Relaxed surfaces of LaMg4Sn2 (P42/mnm)

Miller indices refer to the conventional cell with roughly a = 8.8 Å, c = 4.6 Å. A slab's termination, or an adsorbate's site, needn't be the most stable one. Unless it was free, the lattice is the bulk crystal's, which may come from another functional.

A (221) slab (12 La, 48 Mg and 24 Sn atoms), relaxed in RPBE:
84
Lattice="12.9082 0 0 0.6109 21.9935 0 0 0 23.4742" pbc="T T F"
Sn 1.416 7.968 8.226
La 12.846 0.021 8.324
Sn 8.223 19.074 8.253
Mg 11.238 18.891 8.612
Mg 9.7 21.678 8.601
Mg 4.334 7.737 8.824
Mg 2.705 10.625 8.797
Mg 10.338 2.531 9.006
Mg 4.183 13.548 9.047
Mg 1.447 18.558 9.013
Sn 3.485 20.775 9.016
Mg 2.341 5.335 9.092
Mg 7.606 7.423 9.088
Mg 12.543 10.131 9.075
Mg 9.124 16.436 9.084
Mg 6.456 21.225 9.068
Sn 0.337 3.137 9.15
Sn 9.685 9.477 9.227
Sn 6.997 14.379 9.231
Mg 7.087 2.142 9.313
Mg 5.547 4.893 9.326
Mg 0.941 13.172 9.254
Mg 12.317 15.936 9.267
La 5.443 17.518 9.258
La 11.57 6.458 9.417
Sn 2.406 15.848 9.771
Sn 8.57 4.728 9.91
La 3.308 1.875 10.646
La 10.052 12.831 10.565
Sn 4.89 9.996 10.743
Sn 11.686 20.88 10.894
Mg 6.351 12.568 11.391
Mg 7.854 9.799 11.463
Mg 1.768 20.828 11.493
Mg 12.448 1.567 11.608
Mg 9.204 1.022 11.661
Mg 5.728 7.324 11.683
La 1.995 8.333 11.737
Sn 13.101 11.58 11.701
Mg 3.1 12.118 11.692
Sn 10.597 16.076 11.716
La 8.755 19.33 11.737
Mg 4.928 20.414 11.708
Sn 6.302 0.59 11.758
Mg 0.891 4.548 11.782
Sn 3.798 5.086 11.773
Mg 11.171 9.342 11.791
Mg 7.695 15.644 11.813
Mg 12.582 18.246 11.767
Mg 4.451 15.099 11.866
Mg 9.045 6.867 12.012
Mg 2.833 17.832 11.981
Mg 10.548 4.098 12.084
Sn 5.824 17.779 12.581
Sn 12.008 6.67 12.731
La 0.683 14.79 12.829
La 6.847 3.835 12.909
Sn 8.328 11.938 13.564
Sn 1.585 0.818 13.703
La 5.329 10.207 14.057
Mg 11.352 11.773 14.148
Mg 4.582 0.73 14.207
Sn 9.902 2.287 14.243
Mg 3.05 3.494 14.22
Sn 7.214 7.189 14.247
Mg 9.812 14.524 14.162
La 12.067 21.142 14.216
Sn 3.654 13.529 14.324
Mg 7.774 0.23 14.39
Mg 12.715 3.118 14.427
Mg 4.356 6.535 14.399
Mg 9.293 9.243 14.387
Mg 1.65 11.331 14.382
Mg 11.054 17.435 14.406
Mg 6.56 14.135 14.468
Sn 1.117 17.885 14.458
Mg 3.155 20.101 14.461
Mg 1.286 6.041 14.677
Mg 12.565 8.929 14.65
Mg 7.81 16.982 14.873
Mg 6.272 19.768 14.862
Sn 2.575 8.698 15.248
La 4.052 16.645 15.151
Sn 9.287 19.585 15.221

A (221) slab with H added as an adsorbate (1 H, 12 La, 48 Mg and 24 Sn atoms), relaxed in RPBE with the first 53 atoms held:
85
Lattice="12.9082 0 0 0.6109 21.9935 0 0 0 23.4742" pbc="T T F"
Sn 1.416 7.968 6.976
Sn 8.223 19.074 7.003
La 12.846 0.021 7.074
Mg 11.238 18.891 7.362
Mg 9.7 21.678 7.351
Mg 2.705 10.625 7.547
Mg 4.334 7.737 7.574
Mg 10.338 2.531 7.756
Mg 2.341 5.335 7.842
Mg 7.606 7.423 7.838
Mg 12.543 10.131 7.825
Mg 4.183 13.548 7.797
Mg 9.124 16.436 7.834
Mg 1.447 18.558 7.763
Sn 3.485 20.775 7.766
Mg 6.456 21.225 7.818
Sn 0.337 3.137 7.9
Sn 9.685 9.477 7.977
Mg 0.941 13.172 8.004
Sn 6.997 14.379 7.981
Mg 12.317 15.936 8.017
La 5.443 17.518 8.008
Mg 7.087 2.142 8.063
Mg 5.547 4.893 8.076
La 11.57 6.458 8.167
Sn 2.406 15.848 8.521
Sn 8.57 4.728 8.66
La 10.052 12.831 9.315
La 3.308 1.875 9.396
Sn 4.89 9.996 9.493
Sn 11.686 20.88 9.644
Mg 6.351 12.568 10.141
Mg 7.854 9.799 10.213
Mg 1.768 20.828 10.243
Mg 9.204 1.022 10.411
Mg 12.448 1.567 10.358
Mg 5.728 7.324 10.433
Mg 3.1 12.118 10.442
Sn 6.302 0.59 10.508
Mg 0.891 4.548 10.532
Sn 3.798 5.086 10.523
La 1.995 8.333 10.487
Mg 11.171 9.342 10.541
Sn 13.101 11.58 10.451
Sn 10.597 16.076 10.466
Mg 12.582 18.246 10.517
La 8.755 19.33 10.487
Mg 4.928 20.414 10.458
Mg 4.451 15.099 10.616
Mg 7.695 15.644 10.563
Mg 2.833 17.832 10.731
Mg 10.548 4.098 10.834
Mg 9.045 6.867 10.762
Sn 5.815 17.778 11.28
Sn 12.015 6.677 11.474
La 0.699 14.794 11.598
La 6.853 3.835 11.658
Sn 8.356 11.917 12.308
Sn 1.618 0.832 12.449
La 5.331 10.2 12.808
Mg 11.37 11.772 12.915
Mg 9.811 14.522 12.922
Mg 4.607 0.702 12.984
Sn 9.924 2.284 12.987
Mg 3.07 3.496 12.98
Sn 7.214 7.176 12.996
La 12.08 21.134 12.97
Mg 7.781 0.216 13.143
Mg 9.301 9.219 13.148
Mg 1.659 11.329 13.135
Sn 3.679 13.52 13.076
Mg 12.736 3.119 13.185
Mg 4.362 6.524 13.158
Mg 6.571 14.075 13.184
Mg 11.073 17.415 13.174
Sn 1.131 17.898 13.203
Mg 3.129 20.12 13.216
Mg 1.283 6.035 13.437
Mg 12.565 8.919 13.41
Mg 7.762 17.005 13.673
Mg 6.26 19.658 13.688
La 4.159 16.697 13.903
Sn 9.331 19.589 13.907
Sn 2.577 8.69 14
H 6.121 17.811 14.608

A (221) slab with H added as an adsorbate (1 H, 12 La, 48 Mg and 24 Sn atoms), relaxed in RPBE with the first 53 atoms held:
85
Lattice="12.9082 0 0 0.6109 21.9935 0 0 0 23.4742" pbc="T T F"
Sn 1.416 7.968 6.976
Sn 8.223 19.074 7.003
La 12.846 0.021 7.074
Mg 11.238 18.891 7.362
Mg 9.7 21.678 7.351
Mg 2.705 10.625 7.547
Mg 4.334 7.737 7.574
Mg 10.338 2.531 7.756
Mg 2.341 5.335 7.842
Mg 7.606 7.423 7.838
Mg 12.543 10.131 7.825
Mg 4.183 13.548 7.797
Mg 9.124 16.436 7.834
Mg 1.447 18.558 7.763
Sn 3.485 20.775 7.766
Mg 6.456 21.225 7.818
Sn 0.337 3.137 7.9
Sn 9.685 9.477 7.977
Mg 0.941 13.172 8.004
Sn 6.997 14.379 7.981
Mg 12.317 15.936 8.017
La 5.443 17.518 8.008
Mg 7.087 2.142 8.063
Mg 5.547 4.893 8.076
La 11.57 6.458 8.167
Sn 2.406 15.848 8.521
Sn 8.57 4.728 8.66
La 10.052 12.831 9.315
La 3.308 1.875 9.396
Sn 4.89 9.996 9.493
Sn 11.686 20.88 9.644
Mg 6.351 12.568 10.141
Mg 7.854 9.799 10.213
Mg 1.768 20.828 10.243
Mg 9.204 1.022 10.411
Mg 12.448 1.567 10.358
Mg 5.728 7.324 10.433
Mg 3.1 12.118 10.442
Sn 6.302 0.59 10.508
Mg 0.891 4.548 10.532
Sn 3.798 5.086 10.523
La 1.995 8.333 10.487
Mg 11.171 9.342 10.541
Sn 13.101 11.58 10.451
Sn 10.597 16.076 10.466
Mg 12.582 18.246 10.517
La 8.755 19.33 10.487
Mg 4.928 20.414 10.458
Mg 4.451 15.099 10.616
Mg 7.695 15.644 10.563
Mg 2.833 17.832 10.731
Mg 10.548 4.098 10.834
Mg 9.045 6.867 10.762
Sn 5.799 17.772 11.339
Sn 12.012 6.672 11.48
La 6.851 3.825 11.632
La 0.703 14.789 11.582
Sn 8.338 11.923 12.316
Sn 1.605 0.769 12.496
La 5.33 10.199 12.812
Mg 4.595 0.701 12.945
Mg 11.36 11.757 12.91
Mg 9.814 14.505 12.897
Sn 9.918 2.272 12.99
Mg 3.047 3.474 12.96
Sn 7.211 7.161 12.997
La 12.058 21.119 12.972
Mg 7.764 0.2 13.139
Mg 9.283 9.221 13.141
Mg 1.662 11.314 13.128
Sn 3.681 13.502 13.06
Mg 11.043 17.427 13.147
Mg 12.736 3.095 13.175
Mg 4.361 6.518 13.153
Mg 6.567 14.124 13.228
Sn 1.092 17.876 13.191
Mg 3.168 20.033 13.21
Mg 1.284 6.024 13.443
Mg 12.565 8.912 13.41
Mg 7.833 16.945 13.603
Mg 6.278 19.746 13.594
La 4.045 16.691 13.924
Sn 2.577 8.681 14.001
Sn 9.279 19.564 14.015
H 4.558 19.027 14.389

A (221) slab with C added as an adsorbate (1 C, 12 La, 48 Mg and 24 Sn atoms), relaxed in RPBE with the first 53 atoms held:
85
Lattice="12.9082 0 0 0.6109 21.9935 0 0 0 23.4742" pbc="T T F"
Sn 1.416 7.968 6.976
Sn 8.223 19.074 7.003
La 12.846 0.021 7.074
Mg 11.238 18.891 7.362
Mg 9.7 21.678 7.351
Mg 2.705 10.625 7.547
Mg 4.334 7.737 7.574
Mg 10.338 2.531 7.756
Mg 2.341 5.335 7.842
Mg 7.606 7.423 7.838
Mg 12.543 10.131 7.825
Mg 4.183 13.548 7.797
Mg 9.124 16.436 7.834
Mg 1.447 18.558 7.763
Sn 3.485 20.775 7.766
Mg 6.456 21.225 7.818
Sn 0.337 3.137 7.9
Sn 9.685 9.477 7.977
Mg 0.941 13.172 8.004
Sn 6.997 14.379 7.981
Mg 12.317 15.936 8.017
La 5.443 17.518 8.008
Mg 7.087 2.142 8.063
Mg 5.547 4.893 8.076
La 11.57 6.458 8.167
Sn 2.406 15.848 8.521
Sn 8.57 4.728 8.66
La 10.052 12.831 9.315
La 3.308 1.875 9.396
Sn 4.89 9.996 9.493
Sn 11.686 20.88 9.644
Mg 6.351 12.568 10.141
Mg 7.854 9.799 10.213
Mg 1.768 20.828 10.243
Mg 9.204 1.022 10.411
Mg 12.448 1.567 10.358
Mg 5.728 7.324 10.433
Mg 3.1 12.118 10.442
Sn 6.302 0.59 10.508
Mg 0.891 4.548 10.532
Sn 3.798 5.086 10.523
La 1.995 8.333 10.487
Mg 11.171 9.342 10.541
Sn 13.101 11.58 10.451
Sn 10.597 16.076 10.466
Mg 12.582 18.246 10.517
La 8.755 19.33 10.487
Mg 4.928 20.414 10.458
Mg 4.451 15.099 10.616
Mg 7.695 15.644 10.563
Mg 2.833 17.832 10.731
Mg 10.548 4.098 10.834
Mg 9.045 6.867 10.762
Sn 5.847 17.783 11.314
Sn 12.01 6.67 11.478
La 6.845 3.836 11.662
La 0.781 14.88 11.712
Sn 8.387 11.901 12.295
Sn 1.605 0.893 12.438
C 2.186 16.611 12.465
La 5.356 10.171 12.818
Mg 11.376 11.737 12.919
Mg 9.835 14.518 12.919
Mg 4.616 0.809 12.974
Sn 9.908 2.309 12.994
Mg 3.058 3.527 12.987
Sn 7.228 7.134 13.002
Sn 3.86 13.337 13.043
La 12.047 21.175 12.973
Mg 7.787 0.257 13.13
Mg 1.686 11.29 13.116
Mg 12.719 3.147 13.188
Mg 4.368 6.516 13.16
Mg 9.304 9.197 13.156
Mg 6.663 14.094 13.239
Mg 10.983 17.468 13.15
Sn 0.987 18.339 13.227
Mg 3.249 20.289 13.317
Mg 1.278 6.041 13.445
Mg 12.564 8.902 13.421
Mg 6.299 19.825 13.547
Mg 7.839 17.002 13.556
La 3.928 16.598 13.869
Sn 2.583 8.668 14.007
Sn 9.256 19.617 14.013

A (221) slab with C added as an adsorbate (1 C, 12 La, 48 Mg and 24 Sn atoms), relaxed in RPBE with the first 53 atoms held:
85
Lattice="12.9082 0 0 0.6109 21.9935 0 0 0 23.4742" pbc="T T F"
Sn 1.416 7.968 6.976
Sn 8.223 19.074 7.003
La 12.846 0.021 7.074
Mg 11.238 18.891 7.362
Mg 9.7 21.678 7.351
Mg 2.705 10.625 7.547
Mg 4.334 7.737 7.574
Mg 10.338 2.531 7.756
Mg 2.341 5.335 7.842
Mg 7.606 7.423 7.838
Mg 12.543 10.131 7.825
Mg 4.183 13.548 7.797
Mg 9.124 16.436 7.834
Mg 1.447 18.558 7.763
Sn 3.485 20.775 7.766
Mg 6.456 21.225 7.818
Sn 0.337 3.137 7.9
Sn 9.685 9.477 7.977
Mg 0.941 13.172 8.004
Sn 6.997 14.379 7.981
Mg 12.317 15.936 8.017
La 5.443 17.518 8.008
Mg 7.087 2.142 8.063
Mg 5.547 4.893 8.076
La 11.57 6.458 8.167
Sn 2.406 15.848 8.521
Sn 8.57 4.728 8.66
La 10.052 12.831 9.315
La 3.308 1.875 9.396
Sn 4.89 9.996 9.493
Sn 11.686 20.88 9.644
Mg 6.351 12.568 10.141
Mg 7.854 9.799 10.213
Mg 1.768 20.828 10.243
Mg 9.204 1.022 10.411
Mg 12.448 1.567 10.358
Mg 5.728 7.324 10.433
Mg 3.1 12.118 10.442
Sn 6.302 0.59 10.508
Mg 0.891 4.548 10.532
Sn 3.798 5.086 10.523
La 1.995 8.333 10.487
Mg 11.171 9.342 10.541
Sn 13.101 11.58 10.451
Sn 10.597 16.076 10.466
Mg 12.582 18.246 10.517
La 8.755 19.33 10.487
Mg 4.928 20.414 10.458
Mg 4.451 15.099 10.616
Mg 7.695 15.644 10.563
Mg 2.833 17.832 10.731
Mg 10.548 4.098 10.834
Mg 9.045 6.867 10.762
Sn 5.752 17.79 11.394
Sn 12.013 6.668 11.479
La 6.86 3.848 11.609
La 0.671 14.773 11.596
Sn 8.357 11.921 12.308
Sn 1.72 0.672 12.508
La 5.336 10.197 12.809
Mg 3.07 3.466 12.943
Mg 11.359 11.778 12.912
Mg 9.769 14.544 12.932
Mg 4.673 0.778 12.998
Sn 10.027 2.272 12.97
Sn 7.217 7.148 13.001
Sn 3.737 13.381 12.999
La 12.167 21.094 12.971
Mg 7.892 0.272 13.135
Mg 4.363 6.522 13.148
Mg 9.285 9.217 13.143
Mg 1.63 11.314 13.147
Mg 12.842 3.024 13.179
Mg 6.592 14.122 13.19
Mg 11.07 17.388 13.172
Sn 1.101 17.944 13.163
Mg 3.539 19.776 13.198
Mg 1.294 6.016 13.431
Mg 12.555 8.907 13.413
C 5.332 18.23 13.62
Mg 6.527 20.05 13.722
Mg 7.501 17.191 13.759
Sn 9.406 19.591 13.947
Sn 2.572 8.677 13.993
La 3.942 16.479 14.118

A (221) slab (12 La, 48 Mg and 24 Sn atoms), relaxed in RPBE with the first 53 atoms held:
84
Lattice="12.9082 0 0 0.6109 21.9935 0 0 0 23.4742" pbc="T T F"
Sn 1.416 7.968 6.976
Sn 8.223 19.074 7.003
La 12.846 0.021 7.074
Mg 11.238 18.891 7.362
Mg 9.7 21.678 7.351
Mg 2.705 10.625 7.547
Mg 4.334 7.737 7.574
Mg 10.338 2.531 7.756
Mg 2.341 5.335 7.842
Mg 7.606 7.423 7.838
Mg 12.543 10.131 7.825
Mg 4.183 13.548 7.797
Mg 9.124 16.436 7.834
Mg 1.447 18.558 7.763
Sn 3.485 20.775 7.766
Mg 6.456 21.225 7.818
Sn 0.337 3.137 7.9
Sn 9.685 9.477 7.977
Mg 0.941 13.172 8.004
Sn 6.997 14.379 7.981
Mg 12.317 15.936 8.017
La 5.443 17.518 8.008
Mg 7.087 2.142 8.063
Mg 5.547 4.893 8.076
La 11.57 6.458 8.167
Sn 2.406 15.848 8.521
Sn 8.57 4.728 8.66
La 10.052 12.831 9.315
La 3.308 1.875 9.396
Sn 4.89 9.996 9.493
Sn 11.686 20.88 9.644
Mg 6.351 12.568 10.141
Mg 7.854 9.799 10.213
Mg 1.768 20.828 10.243
Mg 9.204 1.022 10.411
Mg 12.448 1.567 10.358
Mg 5.728 7.324 10.433
Mg 3.1 12.118 10.442
Sn 6.302 0.59 10.508
Mg 0.891 4.548 10.532
Sn 3.798 5.086 10.523
La 1.995 8.333 10.487
Mg 11.171 9.342 10.541
Sn 13.101 11.58 10.451
Sn 10.597 16.076 10.466
Mg 12.582 18.246 10.517
La 8.755 19.33 10.487
Mg 4.928 20.414 10.458
Mg 4.451 15.099 10.616
Mg 7.695 15.644 10.563
Mg 2.833 17.832 10.731
Mg 10.548 4.098 10.834
Mg 9.045 6.867 10.762
Sn 5.825 17.782 11.333
Sn 12.012 6.676 11.475
La 0.695 14.788 11.578
La 6.85 3.838 11.652
Sn 8.337 11.927 12.316
Sn 1.604 0.802 12.458
La 5.33 10.196 12.809
Mg 11.36 11.761 12.908
Mg 9.818 14.514 12.907
Mg 4.6 0.722 12.972
Sn 9.922 2.282 12.99
Mg 3.056 3.486 12.972
Sn 7.21 7.171 12.999
La 12.076 21.131 12.97
Mg 7.786 0.214 13.128
Mg 9.288 9.226 13.144
Mg 1.657 11.317 13.128
Sn 3.672 13.513 13.072
Mg 12.736 3.109 13.18
Mg 4.357 6.521 13.156
Mg 6.573 14.126 13.232
Mg 11.054 17.416 13.156
Sn 1.121 17.884 13.195
Mg 3.165 20.091 13.24
Mg 1.276 6.029 13.44
Mg 12.56 8.914 13.413
Mg 7.797 16.973 13.654
Mg 6.265 19.735 13.661
La 4.06 16.633 13.902
Sn 2.575 8.684 13.998
Sn 9.3 19.574 13.96
